Relaxed structures from a DFT study of these cases:
- the reaction Hf(NMe2)4 → HfC8H24N4(H)* (in which the surface's O-H bond parts, with what it took from the surface in brackets; Hf(NMe2)4 = tetrakis(dimethylamido)hafnium) at a full inhibitor layer of aniline (bound by aniline + OH* → C6H6N* + H2O; 4.2 per nm²), less one molecule per cell, on amorphous HfO2 with 6.7 OH per nm²
- tetrakis(dimethylamido)hafnium adsorbed on a full inhibitor layer of aniline (bound by aniline + OH* → C6H6N* + H2O; 4.2 per nm²), less one molecule per cell, on amorphous HfO2 with 6.7 OH per nm²
- the reaction O-H* + Hf(NMe2)4 → O-Hf(NMe2)3* + HNMe2 (Hf(NMe2)4 = tetrakis(dimethylamido)hafnium) at a full inhibitor layer of aniline (bound by aniline + OH* → C6H6N* + H2O; 4.2 per nm²) on amorphous HfO2 with 6.7 OH per nm²
- the reaction O-H* + Hf(NMe2)4 → O-Hf(NMe2)3* + HNMe2 (Hf(NMe2)4 = tetrakis(dimethylamido)hafnium) at a full inhibitor layer of aniline (bound by aniline + OH* → C6H6N* + H2O; 4.2 per nm²), less one molecule per cell, on amorphous HfO2 with 6.7 OH per nm²
- the reaction [C6H5N]H* + Hf(NMe2)4 → [C6H5N]Hf(NMe2)3* + HNMe2 (Hf(NMe2)4 = tetrakis(dimethylamido)hafnium) at a full inhibitor layer of aniline (bound by aniline + OH* → C6H6N* + H2O; 4.2 per nm²), less one molecule per cell, on amorphous HfO2 with 6.7 OH per nm²
- the reaction [C6H5N]H* + Hf(NMe2)4 → [C6H5N]Hf(NMe2)3* + HNMe2 (Hf(NMe2)4 = tetrakis(dimethylamido)hafnium) at a full inhibitor layer of aniline (bound by aniline + OH* → C6H6N* + H2O; 4.2 per nm²) on amorphous HfO2 with 6.7 OH per nm²
- the reaction Hf(NMe2)4 → HfC8H24N4(H)* (in which the surface's O-H bond parts, with what it took from the surface in brackets; Hf(NMe2)4 = tetrakis(dimethylamido)hafnium) at a full inhibitor layer of aniline (bound by aniline + OH* → C6H6N* + H2O; 4.2 per nm²) on amorphous HfO2 with 6.7 OH per nm²
- tetrakis(dimethylamido)hafnium adsorbed on a full inhibitor layer of aniline (bound by aniline + OH* → C6H6N* + H2O; 4.2 per nm²) on amorphous HfO2 with 6.7 OH per nm²

They can include metastable forms and reference structures, such as a clean host or a free molecule. Learned potentials proposed many of the starting structures, and made any amorphous part.

A slab (C38H63Hf29N9O58), relaxed in r2SCAN+rVV10 with the first 49 atoms held:
197
Lattice="11.0452 0 0 -0.3012 10.8186 0 0 0 35" pbc="T T F"
H 3.936 6.808 6
O 4.147 7.473 6.655
H 0.503 1.544 7.021
H 2.618 3.776 7.005
O 1.034 0.885 7.479
O 1.971 3.436 7.627
H 6.892 8.544 7.691
O 1.544 9.102 7.87
O 9.528 8.735 8.066
Hf 3.057 7.979 8.209
H 4.377 10.627 8.22
O 2.018 6.307 8.3
O 4.565 9.685 8.311
O 6.901 8.257 8.61
Hf -0.088 9.996 8.559
O 10.165 4.413 8.75
Hf 2.333 1.742 8.914
O 4.261 1.958 8.916
Hf 1.026 4.792 8.981
H 6.879 6.044 8.958
O 9.872 0.572 9.287
O 6.962 5.309 9.578
O 7.571 2.533 9.751
Hf 8.725 8.243 9.782
O 1.72 0.124 9.932
Hf 5.617 9.168 10.042
O 1.548 3.061 10.13
Hf 8.717 4.309 10.109
O 3.958 7.954 10.117
Hf 5.618 2.347 10.356
O 9.403 6.454 10.389
O 10.53 9.066 10.431
O 5.564 0.263 10.567
Hf 8.797 1.012 10.78
O 7.66 9.826 10.836
O 0.983 5.385 10.872
O 5.046 4.194 10.951
O 6.887 7.56 10.973
O 9.74 2.813 11.216
Hf 6.206 5.764 11.69
O 1.466 8.172 11.661
Hf 0.733 10.249 11.7
Hf -0.152 6.857 11.828
Hf 0.517 3.438 11.92
O 7.726 4.499 11.956
O 4.279 2.079 12.061
O 6.846 1.814 12.203
Hf 3.387 7.977 12.179
O 5.192 9.052 12.168
O 9.959 0.188 12.267
O 1.001 1.493 12.35
O 4.178 6.126 12.35
Hf 5.153 0.294 12.647
O 10.276 5.037 12.582
O 2.789 10.181 12.553
Hf 4.044 3.955 12.814
O 9.399 8.109 12.789
Hf 7.378 8.699 12.754
O 2.072 4.041 13.158
O 6.747 6.893 13.474
O 6.696 10.463 13.51
Hf 7.473 3.155 13.568
O 5.805 4.342 13.61
O 0.433 9.918 13.725
O 0.368 6.871 13.912
Hf 10.774 1.072 13.988
O -0.055 3.153 14.189
O 8.847 1.755 14.305
O 2.992 8.098 14.268
O 4.449 0.028 14.563
Hf 10.229 5.146 14.561
Hf 10.142 8.616 14.748
O 3.866 2.826 14.804
O 8.282 4.701 14.822
Hf 2.22 10.068 14.778
O 6.482 1.905 14.94
O 7.934 8.757 14.868
H 5.685 4.975 15.005
O 1.575 1.234 15.082
Hf 1.872 3.343 15.1
Hf 7.899 0.155 15.172
O 3.225 5.262 15.22
Hf 7.472 6.664 15.369
Hf 1.88 6.802 15.385
O 9.617 10.543 15.382
O 9.481 6.826 15.601
O 0.751 5.018 15.787
O 0.939 8.636 15.845
Hf 4.847 1.486 15.905
O 5.808 5.4 15.925
H 7.537 3.413 16.628
O 6.514 0.159 16.711
N 3.098 10.67 16.863
Hf 4.154 4.854 17.018
H 3.865 10.036 17.1
H 0.819 0.492 17.219
O 2.543 3.462 17.153
N 6.867 7.483 17.215
N 2.727 6.67 17.45
H 5.909 7.254 17.458
H 3.466 7.372 17.542
H 6.286 10.433 17.515
H 9.414 8.231 17.557
N 5.122 2.869 17.678
C 7.552 3.25 17.695
H 2.19 2.887 17.847
H 9.656 3.617 17.852
H 0.471 5.356 18.01
C 2.79 0.293 18.056
C 1.442 0.673 18.086
C 7.34 8.408 18.113
C 8.698 8.767 18.17
H 4.433 2.568 18.371
C 6.364 2.954 18.369
C 8.745 3.378 18.396
H 6.096 5.819 18.646
C 1.867 6.89 18.561
N 5.101 5.629 18.734
C 0.71 6.123 18.735
C 6.468 9.029 19.037
H 5.428 8.708 19.069
C 9.146 9.72 19.07
H 10.206 9.941 19.101
H 4.589 0.158 19.235
C 3.546 0.464 19.23
C 0.904 1.287 19.214
H 10.905 1.58 19.205
H 3.05 8.491 19.371
C 2.154 7.89 19.493
H 2.908 4.476 19.712
C 6.405 2.785 19.755
C 8.778 3.221 19.778
C -0.122 6.354 19.824
H 10.02 5.763 19.929
C 6.93 9.987 19.932
C 8.27 10.358 19.945
C 4.738 5.575 20.066
H 5.484 2.594 20.296
H 9.702 3.334 20.333
C 2.997 1.057 20.359
C 1.678 1.501 20.35
C 7.597 2.927 20.448
C 3.554 4.928 20.462
H 8.923 0.288 20.644
C 1.325 8.108 20.583
H 6.235 10.442 20.63
H 6.468 6.628 20.796
C 0.179 7.34 20.757
C 5.542 6.134 21.077
H 3.61 1.193 21.244
H 1.256 1.994 21.217
H 1.577 8.888 21.293
H 7.602 2.833 21.527
H 10.566 7.516 21.6
C 3.18 4.869 21.794
H 10.352 10.18 21.923
H 8.833 5.143 22.037
H 0.055 4.043 22.076
H 2.255 4.372 22.06
C 5.162 6.068 22.408
H 6.367 1.002 22.465
H 8.085 9.246 22.548
H 5.251 2.358 22.719
C 3.975 5.442 22.782
H 0.266 0.659 22.926
C 10.366 10.595 22.942
C 10.883 3.8 23.128
C 8.724 4.823 23.084
C 5.81 1.556 23.228
H 5.798 6.517 23.163
H 7.659 4.673 23.27
N 9.341 0.111 23.415
H 0.408 2.902 23.392
N 9.468 3.61 23.359
C 8.207 9.745 23.521
H -0.197 9.847 23.592
H 5.07 0.865 23.666
H 0.242 4.629 23.732
H 9.072 5.656 23.716
H 3.675 5.401 23.821
H 7.208 10.001 23.888
Hf 8.729 1.902 24.193
N 6.702 2.094 24.232
H 8.64 9.009 24.217
H 5.427 3.678 24.808
C 5.976 2.831 25.246
H 5.241 2.195 25.762
H 6.662 3.224 26
N 9.377 1.995 26.118
H 9.698 4.066 26.171
H 8.893 10.739 26.41
C 9.756 3.197 26.83
C 9.485 0.82 26.959
H 10.785 3.133 27.215
H 10.514 0.669 27.321
H 9.101 3.383 27.695
H 8.837 0.896 27.845

A slab (C38H63Hf29N9O58), relaxed in r2SCAN+rVV10 with the first 49 atoms held:
197
Lattice="11.0452 0 0 -0.3012 10.8186 0 0 0 35" pbc="T T F"
H 3.936 6.808 6
O 4.147 7.473 6.655
H 0.503 1.544 7.021
H 2.618 3.776 7.005
O 1.034 0.885 7.479
O 1.971 3.436 7.627
H 6.892 8.544 7.691
O 1.544 9.102 7.87
O 9.528 8.735 8.066
Hf 3.057 7.979 8.209
H 4.377 10.627 8.22
O 2.018 6.307 8.3
O 4.565 9.685 8.311
O 6.901 8.257 8.61
Hf -0.088 9.996 8.559
O 10.165 4.413 8.75
Hf 2.333 1.742 8.914
O 4.261 1.958 8.916
Hf 1.026 4.792 8.981
H 6.879 6.044 8.958
O 9.872 0.572 9.287
O 6.962 5.309 9.578
O 7.571 2.533 9.751
Hf 8.725 8.243 9.782
O 1.72 0.124 9.932
Hf 5.617 9.168 10.042
O 1.548 3.061 10.13
Hf 8.717 4.309 10.109
O 3.958 7.954 10.117
Hf 5.618 2.347 10.356
O 9.403 6.454 10.389
O 10.53 9.066 10.431
O 5.564 0.263 10.567
Hf 8.797 1.012 10.78
O 7.66 9.826 10.836
O 0.983 5.385 10.872
O 5.046 4.194 10.951
O 6.887 7.56 10.973
O 9.74 2.813 11.216
Hf 6.206 5.764 11.69
O 1.466 8.172 11.661
Hf 0.733 10.249 11.7
Hf -0.152 6.857 11.828
Hf 0.517 3.438 11.92
O 7.726 4.499 11.956
O 4.279 2.079 12.061
O 6.846 1.814 12.203
Hf 3.387 7.977 12.179
O 5.192 9.052 12.168
O 9.959 0.187 12.265
O 0.999 1.493 12.346
O 4.176 6.125 12.348
Hf 5.155 0.295 12.647
O 10.277 5.036 12.582
O 2.79 10.182 12.554
Hf 4.044 3.954 12.815
O 9.398 8.108 12.788
Hf 7.379 8.699 12.754
O 2.072 4.038 13.161
O 6.746 6.895 13.474
O 6.698 10.463 13.511
Hf 7.471 3.155 13.571
O 5.803 4.342 13.611
O 0.433 9.918 13.723
O 0.367 6.869 13.909
Hf 10.775 1.072 13.985
O -0.054 3.153 14.192
O 8.847 1.755 14.301
O 2.996 8.097 14.263
O 4.455 0.032 14.563
Hf 10.228 5.146 14.562
Hf 10.145 8.616 14.748
O 3.869 2.825 14.812
O 8.28 4.705 14.819
Hf 2.226 10.068 14.773
O 7.936 8.758 14.869
O 6.485 1.906 14.95
H 5.674 4.989 15.002
O 1.584 1.234 15.066
Hf 1.874 3.342 15.105
Hf 7.898 0.158 15.175
O 3.228 5.256 15.222
Hf 7.47 6.673 15.371
Hf 1.884 6.8 15.377
O 9.618 10.543 15.382
O 9.48 6.827 15.602
O 0.751 5.019 15.79
O 0.939 8.633 15.838
Hf 4.846 1.485 15.915
O 5.8 5.413 15.921
H 7.506 3.547 16.621
O 6.519 0.157 16.721
N 3.089 10.668 16.856
Hf 4.155 4.858 17.025
H 0.766 0.33 17.116
H 3.843 10.035 17.132
O 2.553 3.46 17.156
N 6.85 7.498 17.212
N 2.743 6.693 17.43
H 5.889 7.28 17.45
H 3.495 7.384 17.503
H 6.292 10.427 17.522
H 9.406 8.199 17.563
N 5.136 2.88 17.687
C 7.552 3.326 17.677
H 9.643 3.765 17.807
H 2.175 2.939 17.878
C 2.721 0.308 18.013
C 1.354 0.607 17.98
H 0.473 5.425 18.032
C 7.337 8.397 18.132
C 8.701 8.73 18.193
H 4.453 2.576 18.385
C 6.39 2.955 18.359
C 8.756 3.457 18.355
C 1.89 6.958 18.535
N 5.107 5.649 18.742
H 6.1 5.846 18.665
C 0.724 6.21 18.734
C 0.747 1.267 19.043
H 10.734 1.497 18.983
H 5.431 8.712 19.098
C 6.477 9.012 19.073
C 9.172 9.64 19.125
C 3.427 0.585 19.198
H 10.235 9.838 19.162
H 4.481 0.32 19.26
H 3.1 8.562 19.294
C 2.197 7.976 19.439
H 2.755 4.718 19.608
C 6.476 2.691 19.728
C 8.832 3.214 19.724
C -0.098 6.48 19.821
H 10.038 5.903 19.95
C 6.962 9.932 19.996
C 8.311 10.266 20.021
C 4.77 5.375 20.052
C 1.473 1.605 20.178
C 2.811 1.232 20.262
H 5.578 2.435 20.28
H 9.769 3.335 20.255
C 7.684 2.823 20.401
C 3.508 4.851 20.381
C 1.375 8.239 20.525
H 8.987 0.169 20.736
C 0.222 7.488 20.724
H 6.278 10.389 20.702
H 6.675 5.951 20.872
H 1.004 2.129 21.001
C 5.689 5.557 21.103
H 3.375 1.479 21.153
H 1.647 9.028 21.219
H 7.717 2.64 21.469
H 10.613 7.699 21.562
C 3.18 4.534 21.691
H 3.951 7.919 21.849
H 2.19 4.15 21.909
H 10.981 0.366 22.229
H 5.037 0.693 22.204
C 5.363 5.212 22.403
H 4.887 9.333 22.376
H 5.56 2.328 22.634
C 4.104 4.703 22.716
C 4.289 8.488 22.727
C 5.505 1.291 22.996
H 0.67 2.653 23.016
H 6.537 0.916 23.109
H 0.204 9.783 23.138
C 0.254 0.025 23.226
H 6.1 5.349 23.188
H 1.956 7.249 23.158
H 4.958 7.821 23.29
N 3.178 8.938 23.539
N 1.383 0.781 23.726
H 3.849 4.443 23.736
H 10.428 0.11 23.894
C 1.047 2.172 23.933
C 2.381 7.814 24
N 4.757 1.193 24.231
H 1.923 2.738 24.263
Hf 2.839 10.769 24.363
H 2.983 7.108 24.592
H 1.554 8.155 24.633
H 0.259 2.293 24.694
H 5.436 3.039 25.01
C 5.377 1.974 25.28
H 6.406 1.637 25.481
H 4.806 1.888 26.206
N 2.511 10.513 26.346
H 4.3 9.403 26.4
H 0.984 0.673 26.611
C 3.494 9.729 27.068
C 1.713 0.102 27.188
H 3.05 8.825 27.513
H 0.893 10.055 27.628
H 3.957 10.304 27.884
H 2.053 0.73 28.025

A slab (C38H63Hf29N9O58), relaxed in r2SCAN+rVV10 with the first 49 atoms held:
197
Lattice="11.0452 0 0 -0.3012 10.8186 0 0 0 35" pbc="T T F"
H 3.936 6.808 6
O 4.147 7.473 6.655
H 0.503 1.544 7.021
H 2.618 3.776 7.005
O 1.034 0.885 7.479
O 1.971 3.436 7.627
H 6.892 8.544 7.691
O 1.544 9.102 7.87
O 9.528 8.735 8.066
Hf 3.057 7.979 8.209
H 4.377 10.627 8.22
O 2.018 6.307 8.3
O 4.565 9.685 8.311
O 6.901 8.257 8.61
Hf -0.088 9.996 8.559
O 10.165 4.413 8.75
Hf 2.333 1.742 8.914
O 4.261 1.958 8.916
Hf 1.026 4.792 8.981
H 6.879 6.044 8.958
O 9.872 0.572 9.287
O 6.962 5.309 9.578
O 7.571 2.533 9.751
Hf 8.725 8.243 9.782
O 1.72 0.124 9.932
Hf 5.617 9.168 10.042
O 1.548 3.061 10.13
Hf 8.717 4.309 10.109
O 3.958 7.954 10.117
Hf 5.618 2.347 10.356
O 9.403 6.454 10.389
O 10.53 9.066 10.431
O 5.564 0.263 10.567
Hf 8.797 1.012 10.78
O 7.66 9.826 10.836
O 0.983 5.385 10.872
O 5.046 4.194 10.951
O 6.887 7.56 10.973
O 9.74 2.813 11.216
Hf 6.206 5.764 11.69
O 1.466 8.172 11.661
Hf 0.733 10.249 11.7
Hf -0.152 6.857 11.828
Hf 0.517 3.438 11.92
O 7.726 4.499 11.956
O 4.279 2.079 12.061
O 6.846 1.814 12.203
Hf 3.387 7.977 12.179
O 5.192 9.052 12.168
O 9.962 0.187 12.265
O 4.179 6.126 12.35
O 1.002 1.494 12.35
Hf 5.153 0.294 12.648
O 10.276 5.036 12.581
O 2.789 10.181 12.554
Hf 4.044 3.954 12.813
O 9.398 8.108 12.789
Hf 7.379 8.697 12.754
O 2.072 4.039 13.157
O 6.747 6.892 13.473
O 6.698 10.46 13.508
Hf 7.474 3.154 13.568
O 5.804 4.339 13.613
O 0.433 9.918 13.724
O 0.368 6.87 13.91
Hf 10.775 1.072 13.987
O -0.054 3.153 14.191
O 8.849 1.756 14.302
O 2.994 8.097 14.265
O 4.451 0.025 14.566
Hf 10.23 5.145 14.561
Hf 10.142 8.616 14.748
O 3.868 2.823 14.807
O 8.283 4.703 14.821
Hf 2.221 10.069 14.779
O 6.483 1.9 14.939
O 7.936 8.755 14.869
H 5.69 4.974 14.996
O 1.578 1.233 15.078
Hf 1.874 3.344 15.101
Hf 7.898 0.157 15.172
O 3.224 5.256 15.214
Hf 7.475 6.667 15.37
Hf 1.882 6.802 15.381
O 9.616 10.541 15.382
O 9.484 6.827 15.601
O 0.752 5.018 15.787
O 0.94 8.634 15.843
Hf 4.847 1.485 15.907
O 5.81 5.401 15.919
H 7.522 3.462 16.61
O 6.519 0.153 16.715
N 3.093 10.68 16.868
Hf 4.16 4.852 17.01
H 3.856 10.045 17.117
H 0.798 0.457 17.193
O 2.546 3.461 17.154
N 6.869 7.482 17.218
N 2.737 6.671 17.439
H 5.907 7.263 17.453
H 3.469 7.38 17.529
H 6.303 10.436 17.525
H 9.427 8.174 17.598
N 5.127 2.868 17.675
C 7.553 3.266 17.672
H 2.194 2.88 17.843
H 9.658 3.634 17.81
H 0.506 5.321 18.013
C 2.763 0.299 18.053
C 1.408 0.653 18.065
C 7.349 8.392 18.13
C 8.715 8.714 18.213
H 4.443 2.571 18.374
C 6.377 2.948 18.354
C 8.756 3.372 18.358
H 6.092 5.795 18.645
C 1.887 6.869 18.562
N 5.096 5.613 18.739
C 0.747 6.081 18.746
H 5.428 8.741 19.049
C 6.478 9.029 19.044
C 9.176 9.631 19.144
C 3.498 0.488 19.238
C 0.841 1.256 19.185
H 10.836 1.523 19.159
H 10.241 9.821 19.197
H 4.546 0.197 19.261
H 3.063 8.477 19.371
C 2.18 7.858 19.503
C 6.439 2.736 19.733
C 8.812 3.156 19.731
H 2.918 4.475 19.76
C -0.062 6.276 19.858
H 10.092 5.668 19.976
C 6.952 9.953 19.969
C 8.304 10.274 20.02
C 4.732 5.61 20.073
C 1.592 1.489 20.332
H 5.523 2.53 20.277
H 9.751 3.242 20.266
C 2.921 1.072 20.359
C 7.645 2.835 20.414
C 3.551 4.974 20.492
C 1.375 8.04 20.616
H 8.97 0.173 20.744
H 6.258 10.423 20.657
H 6.452 6.705 20.763
C 0.249 7.245 20.804
C 5.526 6.222 21.06
H 1.143 1.966 21.196
H 3.517 1.218 21.254
H 1.635 8.806 21.338
H 7.672 2.65 21.484
H 10.657 7.39 21.669
C 3.156 4.995 21.82
H 10.467 9.819 21.818
H 2.225 4.517 22.102
H -0.105 4.165 22.156
H 5.691 1.589 22.296
C 5.13 6.228 22.389
H 9.226 4.163 22.59
H 8.221 8.905 22.744
H 0.521 0.255 22.777
C 3.938 5.624 22.783
C 10.629 10.189 22.84
H 6.411 0.127 22.991
C 10.236 4.093 23.001
H 5.762 6.713 23.126
C 6.074 1.14 23.225
H 6.417 3.826 23.202
H 0.139 9.406 23.384
N 9.386 10.507 23.503
H 1.476 2.736 23.565
H 10.41 4.983 23.629
N 10.409 2.866 23.745
C 8.551 9.339 23.7
N 7.152 1.92 23.783
H 3.627 5.64 23.821
H 5.224 1.064 23.921
C 6.739 3.276 24.098
Hf 9.058 1.438 24.298
C 0.685 2.772 24.332
H 9.08 8.555 24.263
H 7.652 9.598 24.275
H 7.567 3.842 24.546
H 5.903 3.295 24.813
H 0.781 1.863 24.936
H 0.907 3.627 24.989
H 10.462 10.627 26.248
N 9.155 1.155 26.322
H 7.53 2.413 26.762
C 10.129 0.314 26.982
C 8.268 1.788 27.273
H 9.344 10.354 27.593
H 10.783 0.892 27.654
H 7.713 1.046 27.869
H 8.816 2.429 27.982

A slab (C38H63Hf29N9O58), relaxed in r2SCAN+rVV10 with the first 49 atoms held:
197
Lattice="11.0452 0 0 -0.3012 10.8186 0 0 0 35" pbc="T T F"
H 3.936 6.808 6
O 4.147 7.473 6.655
H 0.503 1.544 7.021
H 2.618 3.776 7.005
O 1.034 0.885 7.479
O 1.971 3.436 7.627
H 6.892 8.544 7.691
O 1.544 9.102 7.869
O 9.528 8.735 8.066
Hf 3.057 7.979 8.209
H 4.377 10.627 8.22
O 2.018 6.307 8.3
O 4.565 9.685 8.311
O 6.901 8.257 8.61
Hf -0.088 9.996 8.559
O 10.165 4.413 8.75
Hf 2.333 1.742 8.914
O 4.261 1.958 8.916
Hf 1.026 4.792 8.981
H 6.879 6.044 8.958
O 9.872 0.572 9.287
O 6.962 5.309 9.578
O 7.571 2.533 9.751
Hf 8.725 8.243 9.782
O 1.72 0.124 9.932
Hf 5.617 9.168 10.042
O 1.548 3.061 10.13
Hf 8.717 4.309 10.109
O 3.958 7.954 10.117
Hf 5.618 2.347 10.356
O 9.403 6.454 10.389
O 10.53 9.066 10.431
O 5.564 0.263 10.567
Hf 8.797 1.012 10.78
O 7.66 9.826 10.836
O 0.983 5.385 10.872
O 5.046 4.194 10.951
O 6.887 7.56 10.973
O 9.74 2.813 11.216
Hf 6.206 5.764 11.69
O 1.466 8.172 11.661
Hf 0.733 10.249 11.7
Hf -0.152 6.857 11.828
Hf 0.517 3.438 11.92
O 7.726 4.499 11.956
O 4.279 2.079 12.061
O 6.846 1.814 12.203
Hf 3.387 7.977 12.179
O 5.192 9.052 12.168
O 9.969 0.179 12.252
O 1.005 1.499 12.377
O 4.129 6.14 12.357
O 10.304 5.048 12.621
O 2.782 10.16 12.595
Hf 5.173 0.323 12.657
Hf 3.997 3.951 12.731
O 9.396 8.097 12.785
Hf 7.36 8.705 12.755
O 2.038 4.102 13.205
O 6.737 6.912 13.429
O 5.758 4.389 13.516
O 6.655 10.466 13.546
Hf 7.397 3.194 13.622
O 0.418 9.89 13.736
O 0.415 6.893 13.941
Hf 10.708 1.054 13.988
O 8.789 1.751 14.272
O -0.07 3.115 14.258
O 2.999 8.072 14.341
O 4.376 0.264 14.54
O 3.847 2.974 14.59
Hf 10.309 5.12 14.588
O 8.32 4.739 14.743
Hf 10.073 8.603 14.735
Hf 2.238 10.142 14.745
O 7.922 8.741 14.851
O 1.538 1.153 15.096
O 6.428 2.017 15.059
Hf 1.919 3.179 15.14
H 5.47 5.149 15.073
Hf 7.832 0.199 15.202
Hf 7.432 6.64 15.337
O 9.558 10.542 15.373
Hf 1.808 6.977 15.493
O 9.535 6.806 15.613
O 1.043 5.006 15.668
O 5.713 5.675 15.86
O 0.898 8.647 15.93
Hf 4.674 1.714 15.979
O 6.412 0.051 16.67
H 7.014 4.333 16.787
H 4.039 10.098 16.808
N 3.181 10.654 16.788
O 3.017 2.945 16.908
H 9.432 4.706 17.172
N 3.062 6.074 17.23
H 3.925 6.619 17.284
N 6.974 7.438 17.254
H 6.251 10.301 17.442
C 7.569 3.691 17.457
H 6.061 7.089 17.525
H 9.435 8.52 17.459
H 1.091 0.72 17.618
C 8.937 3.856 17.636
H 0.748 4.952 17.87
N 5.459 2.577 17.959
C 3.076 0.057 18.109
C 6.864 2.694 18.129
C 2.134 6.559 18.21
C 7.422 8.306 18.21
C 8.73 8.824 18.224
C 1.806 0.561 18.418
Hf 3.842 4.168 18.372
H 6.222 5.263 18.359
C 0.928 5.867 18.416
C 9.653 3 18.46
H 5.14 1.824 18.58
H 10.716 3.13 18.634
H 3.313 8.241 18.826
C 7.595 1.812 18.93
H 4.669 10.266 18.931
N 5.446 5.36 19.009
C 2.374 7.716 18.955
C 8.963 1.97 19.089
C 3.687 10.669 19.155
C -0.023 6.357 19.298
H 5.567 8.294 19.294
C 6.575 8.691 19.276
C 9.179 9.587 19.288
H 10.204 9.94 19.271
H 7.097 0.99 19.433
H 10.092 5.818 19.426
C 1.484 0.856 19.731
H 9.491 1.275 19.721
H 7.982 5.263 19.803
C 1.426 8.186 19.848
H 0.517 1.278 19.97
C 0.221 7.515 20.016
O 3.1 3.774 20.078
C 5.949 5.826 20.211
H 1.636 9.076 20.424
C 7.048 9.416 20.356
C 8.366 9.858 20.383
C 3.644 0.108 20.47
C 7.321 5.739 20.519
H 5.452 2.339 20.554
H 10.525 7.888 20.711
C 2.388 0.622 20.767
H 4.058 6.54 20.914
H 9.82 3.901 21.172
C 5.107 6.435 21.155
H 6.387 9.613 21.194
H 8.745 10.415 21.233
H 6.881 3.038 21.343
H 2.004 6.17 21.31
H 4.051 10.705 21.259
C 5.909 2.566 21.514
H 0.099 5.014 21.504
H 9.979 1.618 21.739
C 7.819 6.261 21.702
H 2.101 0.779 21.799
H 5.041 4.345 21.798
C 10.635 4.127 21.878
H 8.882 6.196 21.904
N 0.497 3.008 22.027
H 6.073 1.632 22.053
Hf 2.553 3.381 22.086
N 5.011 3.441 22.276
C 5.613 6.936 22.347
C 2.055 6.344 22.385
C 10.772 1.867 22.461
H 2.725 7.203 22.55
H 0.343 0.979 22.607
C 6.972 6.862 22.63
H 1.05 6.656 22.713
H 10.157 4.393 22.839
H 4.486 0.95 23.13
N 2.506 5.16 23.072
H 4.936 7.403 23.055
H 10.255 2.064 23.416
C 5.561 3.69 23.618
H 6.62 3.964 23.56
H 7.367 7.267 23.553
N 2.786 2.054 23.672
H 2.869 10.793 23.799
C 3.688 0.948 23.871
H 5.015 4.507 24.083
H 5.453 2.797 24.231
C 2.568 5.385 24.499
H 1.097 2.885 24.621
H 3.259 6.209 24.738
C 1.826 2.086 24.761
H 4.158 0.972 24.867
H 1.274 1.138 24.854
H 1.585 5.665 24.91
H 2.913 4.494 25.022
H 2.331 2.256 25.726
